Relaxed surfaces of BiIO6 (R3)

Miller indices refer to the conventional cell with roughly a = 5.4 Å, c = 13.5 Å. A slab's termination, or an adsorbate's site, needn't be the most stable one. Unless it was free, the lattice is the bulk crystal's, which may come from another functional.

A (11-26) slab (7 Bi, 7 I and 42 O atoms), relaxed in r2SCAN+rVV10 with the first 21 atoms held:
56
Lattice="7.7682 0 0 -3.6955 8.5127 0 0 0 26.6969" pbc="T T F"
O 1.639 2.241 11.528
O -1.151 8.232 11.679
O 0.072 4.945 11.844
I -1.714 4.314 12.03
Bi -2.941 7.154 12.035
O 4.368 3.462 12.236
O 2.816 6.56 12.402
O 5.308 0.459 12.528
O -2.057 5.695 13.294
O -1.151 3.174 13.446
O -3.624 8.4 13.61
Bi 4.827 2.095 13.801
I 2.359 7.769 13.796
O 0.673 6.916 14.002
O 2.816 1.502 14.169
O 1.613 3.913 14.294
O 5.711 0.636 15.061
O 2.922 6.628 15.212
O 4.145 3.341 15.376
I 2.359 2.71 15.562
Bi 1.131 5.55 15.567
O 0.675 6.968 7.103
O 2.913 5.413 7.214
O 5.392 3.327 7.647
Bi 4.363 0.455 8.183
O 5.001 4.234 8.334
I 1.633 5.938 8.294
O 0.14 4.837 8.562
O -1.243 8.227 8.805
O 1.225 2.077 8.999
O 1.805 7.489 9.326
O 2.35 4.991 9.827
O 3.756 1.498 10.051
I 2.026 0.853 10.25
Bi 0.778 3.689 10.299
O -3.365 8.504 10.435
O -1.253 3.118 10.623
O 5.306 5.513 10.762
O -0.918 5.096 15.792
O 0.754 1.86 15.889
O -1.883 7.633 16.195
O 2.136 4.139 16.825
O 3.066 1.737 17.025
O 4.574 5.574 17.067
I -1.349 6.186 17.323
O 0.504 6.61 17.285
O 5.877 2.18 17.555
Bi 1.271 0.586 17.658
O 3.304 8.291 17.847
Bi 4.602 3.766 18.073
O -1.238 4.754 18.488
O -1.708 7.359 18.728
O 4.524 0.111 18.972
I 6.082 0.94 18.991
O 0.597 1.735 19.082
O 4.112 3.117 19.802

A (11-26) slab (10 Bi, 10 I and 60 O atoms), relaxed in r2SCAN+rVV10 with the first 28 atoms held:
80
Lattice="7.7682 0 0 -3.6955 8.5127 0 0 0 31.9953" pbc="T T F"
O -2.057 5.695 13.294
O -1.151 3.174 13.446
O -3.624 8.4 13.61
Bi 4.827 2.095 13.801
I 2.359 7.769 13.796
O 0.673 6.916 14.002
O 2.816 1.502 14.169
O 1.613 3.913 14.294
O 5.711 0.636 15.061
O 2.922 6.628 15.212
O 4.145 3.341 15.376
I 2.359 2.71 15.562
Bi 1.131 5.55 15.567
O 0.673 1.858 15.768
O -0.879 4.956 15.935
O -2.083 7.367 16.061
O 2.016 4.09 16.827
O 2.922 1.57 16.978
O 0.449 6.795 17.142
Bi 1.131 0.491 17.333
I -1.337 6.164 17.328
O 4.746 5.312 17.534
O 3.193 8.41 17.701
O 5.685 2.309 17.827
O -1.68 7.545 18.593
O -0.774 5.024 18.744
O 0.449 1.737 18.908
I 6.431 1.106 19.094
O 0.763 6.935 7.161
O 2.987 5.371 7.3
O 5.452 3.315 7.632
Bi 4.46 0.421 8.228
O 5.105 4.23 8.33
I 1.695 5.896 8.367
O 0.199 4.805 8.621
O -1.177 8.225 8.799
O 1.29 2.077 9.038
O 1.858 7.447 9.402
O 2.398 4.947 9.905
O 3.819 1.471 10.086
I 2.088 0.827 10.258
Bi 0.818 3.655 10.376
O -3.317 8.493 10.422
O -1.229 3.108 10.643
O 5.305 5.512 10.766
O 1.681 2.17 11.577
O -1.097 8.166 11.663
O 0.069 4.959 11.856
I -1.72 4.316 12.035
Bi -2.933 7.165 12.035
O 4.368 3.465 12.232
O 2.816 6.575 12.387
O 5.315 0.463 12.528
Bi 5.211 3.94 19.105
O 4.755 0.263 19.314
O 3.214 3.368 19.53
O 1.965 5.726 19.696
O 6.093 2.489 20.357
O 3.303 8.485 20.509
O 4.559 5.196 20.745
Bi 1.508 7.425 20.916
I 2.684 4.506 20.954
O -0.565 7.04 21.066
O 1.12 3.637 21.297
O 2.166 1.022 21.636
O 2.501 5.976 22.182
O 3.472 3.593 22.397
O -2.826 7.433 22.45
O 0.883 8.479 22.622
I -0.974 8.031 22.676
O -1.416 3.838 22.757
Bi 5.093 5.457 23.097
Bi 1.619 2.4 23.17
O -0.36 1.615 23.423
O -0.798 6.489 23.675
O 2.397 0.603 24.147
O 4.898 1.866 24.407
I 6.348 2.862 24.42
O 1.162 3.688 24.533
O 4.978 4.634 24.889
